Relaxed surfaces of In2CuAg5 (P4/mmm)

Miller indices refer to the conventional cell with roughly a = 4.1 Å, c = 8.2 Å. A slab's termination, or an adsorbate's site, needn't be the most stable one. Unless it was free, the lattice is the bulk crystal's, which may come from another functional.

A (112) slab (25 Ag, 5 Cu and 10 In atoms), relaxed in r2SCAN:
40
Lattice="5.7665 0 0 0 10.2546 0 0 0 24.016" pbc="T T F"
In 0 3.536 6.927
In 2.883 8.63 7.02
Ag 1.412 0.888 7.209
Ag 4.354 0.888 7.209
Ag 2.883 3.57 7.202
Ag 1.458 6.156 7.289
Ag 4.309 6.156 7.289
Cu 0 8.681 7.446
Ag 0 1.92 9.6
In 2.883 1.9 9.561
Ag 1.434 4.505 9.644
Ag 4.333 4.505 9.644
In 0 7.006 9.636
Ag 1.465 9.52 9.609
Ag 4.302 9.52 9.609
Cu 2.883 7.021 9.687
In 0 0.263 12.008
Ag 2.883 0.263 12.008
Ag 1.441 2.884 12.021
Ag 4.325 2.884 12.021
Cu 0 5.39 12.008
In 2.883 5.39 12.008
Ag 1.441 7.897 11.995
Ag 4.325 7.897 11.995
Cu 2.883 3.76 14.329
Ag 1.465 1.261 14.407
Ag 4.302 1.261 14.407
In 0 3.775 14.38
Ag 1.434 6.276 14.372
Ag 4.333 6.276 14.372
Ag 0 8.861 14.416
In 2.883 8.881 14.455
Cu 0 2.1 16.57
Ag 1.458 4.625 16.727
Ag 4.309 4.625 16.727
Ag 2.883 7.211 16.814
Ag 1.412 9.893 16.807
Ag 4.354 9.893 16.807
In 2.883 2.151 16.996
In 0 7.245 17.089

A (113) slab (60 Ag, 12 Cu and 24 In atoms), relaxed in r2SCAN:
96
Lattice="5.7665 0 0 0 24.2258 0 0 0 26.5105" pbc="T T F"
In 2.883 1.463 7.198
Ag 0 1.464 7.403
In 2.883 18.393 7.828
Ag 1.415 3.886 7.923
Ag 4.352 3.886 7.923
In 0 6.3 7.921
Ag 1.475 16.006 8.067
Ag 4.291 16.006 8.067
Cu 0 18.301 8.416
Cu 2.883 6.168 8.455
Ag 1.416 20.653 8.632
Ag 4.351 20.653 8.632
Ag 1.484 8.56 8.68
Ag 4.282 8.56 8.68
In 2.883 11.124 8.842
In 0 23.152 8.773
Ag 2.883 23.227 9.07
Ag 0 11.088 9.16
Ag 1.448 13.548 9.626
Ag 4.318 13.548 9.626
Ag 1.444 1.468 9.862
Ag 4.322 1.468 9.862
In 2.883 3.924 10.325
Cu 0 3.921 10.417
In 0 15.919 10.4
Cu 2.883 15.975 10.41
Ag 1.412 6.377 10.732
Ag 4.354 6.377 10.732
Ag 1.468 18.448 10.683
Ag 4.298 18.448 10.683
In 2.883 21.048 11.127
In 0 8.957 11.163
Ag 2.883 8.984 11.218
Ag 0 21.041 11.188
Ag 1.441 11.514 11.727
Ag 4.326 11.514 11.727
Ag 1.423 23.557 11.699
Ag 4.343 23.557 11.699
In 2.883 13.924 12.216
In 0 1.794 12.344
Cu 2.883 1.844 12.288
Cu 0 13.905 12.338
Ag 1.438 4.287 12.783
Ag 4.328 4.287 12.783
Ag 1.453 16.387 12.786
Ag 4.313 16.387 12.786
In 0 18.943 13.233
Ag 2.883 18.96 13.233
Ag 0 6.843 13.277
In 2.883 6.86 13.278
Ag 1.43 9.416 13.724
Ag 4.336 9.416 13.724
Ag 1.445 21.516 13.727
Ag 4.321 21.516 13.727
Cu 2.883 11.898 14.172
Cu 0 23.959 14.223
In 2.883 24.009 14.166
In 0 11.88 14.295
Ag 1.46 2.246 14.811
Ag 4.307 2.246 14.811
Ag 1.443 14.289 14.783
Ag 4.324 14.289 14.783
Ag 2.883 4.763 15.323
Ag 0 16.819 15.292
In 2.883 16.846 15.348
In 0 4.755 15.384
Ag 1.415 7.355 15.828
Ag 4.352 7.355 15.828
Ag 1.471 19.427 15.778
Ag 4.296 19.427 15.778
Cu 0 9.828 16.101
In 2.883 9.884 16.111
Cu 2.883 21.883 16.094
In 0 21.88 16.186
Ag 1.439 0.11 16.648
Ag 4.328 0.11 16.648
Ag 1.435 12.255 16.885
Ag 4.332 12.255 16.885
Ag 0 2.576 17.44
Ag 2.883 14.715 17.35
In 2.883 2.651 17.737
In 0 14.68 17.668
Ag 1.399 17.244 17.831
Ag 4.367 17.244 17.831
Ag 1.467 5.151 17.878
Ag 4.299 5.151 17.878
Cu 2.883 7.502 18.094
Cu 0 19.635 18.056
Ag 1.408 9.798 18.444
Ag 4.358 9.798 18.444
In 2.883 19.504 18.589
Ag 1.469 21.917 18.587
Ag 4.298 21.917 18.587
In 0 7.41 18.682
Ag 2.883 0.113 19.108
In 0 0.115 19.312

A (001) slab (10 Ag, 2 Cu and 4 In atoms), relaxed in r2SCAN with the first 8 atoms held:
16
Lattice="4.0775 0 0 0 4.0775 0 0 0 29.1688" pbc="T T F"
Ag 2.039 0 11.299
Ag 0 2.039 11.299
In 0 0 13.489
Ag 2.039 2.039 13.489
Ag 2.039 0 15.68
Ag 0 2.039 15.68
In 0 0 17.729
Cu 2.039 2.039 17.729
Ag 2.039 0 7.303
Ag 0 2.039 7.303
In 0 0 9.263
Cu 2.039 2.039 9.257
Ag 2.039 0 19.764
Ag 0 2.039 19.764
Ag 2.039 2.039 21.846
In 0 0 22.126

A (111) slab (40 Ag, 8 Cu and 16 In atoms), relaxed in r2SCAN:
64
Lattice="5.7665 0 0 0 17.9127 0 0 0 25.3191" pbc="T T F"
In 2.883 16.778 7.312
Cu 0 16.747 7.593
Ag 1.435 14.437 7.959
Ag 4.331 14.437 7.959
Ag 1.393 5.478 8.088
Ag 4.374 5.478 8.088
In 2.883 2.982 8.181
In 0 11.908 8.211
Ag 0 3.032 8.49
Ag 2.883 12.02 8.53
Ag 1.452 0.582 9.115
Ag 4.315 0.582 9.115
Ag 1.398 9.55 9.169
Ag 4.369 9.55 9.169
In 2.883 7.175 9.762
Cu 0 7.15 9.863
In 0 15.999 10.077
Cu 2.883 16.014 10.094
Ag 1.466 4.689 10.74
Ag 4.301 4.689 10.74
Ag 1.433 13.594 10.678
Ag 4.334 13.594 10.678
In 0 2.161 11.248
Ag 2.883 2.187 11.217
Ag 0 11.139 11.308
In 2.883 11.113 11.262
Ag 1.445 8.581 11.891
Ag 4.322 8.581 11.891
Ag 1.453 17.601 11.917
Ag 4.313 17.601 11.917
In 0 6.204 12.626
Cu 2.883 6.235 12.584
Cu 0 15.065 12.735
In 2.883 15.095 12.693
Ag 1.43 3.699 13.402
Ag 4.336 3.699 13.402
Ag 1.439 12.719 13.428
Ag 4.328 12.719 13.428
Ag 2.883 10.161 14.011
Ag 0 1.201 14.102
In 2.883 1.226 14.071
In 0 10.187 14.057
Ag 1.45 7.706 14.641
Ag 4.316 7.706 14.641
Ag 1.417 16.611 14.579
Ag 4.349 16.611 14.579
Cu 0 5.286 15.225
In 2.883 5.3 15.242
Cu 2.883 14.15 15.456
In 0 14.125 15.557
Ag 1.431 2.805 16.204
Ag 4.335 2.805 16.204
Ag 1.485 11.75 16.15
Ag 4.281 11.75 16.15
Ag 2.883 0.355 16.829
Ag 0 9.28 16.789
In 0 0.405 17.138
In 2.883 9.392 17.108
Ag 1.491 15.822 17.231
Ag 4.276 15.822 17.231
Ag 1.448 6.863 17.36
Ag 4.319 6.863 17.36
Cu 2.883 4.553 17.726
In 0 4.522 18.007
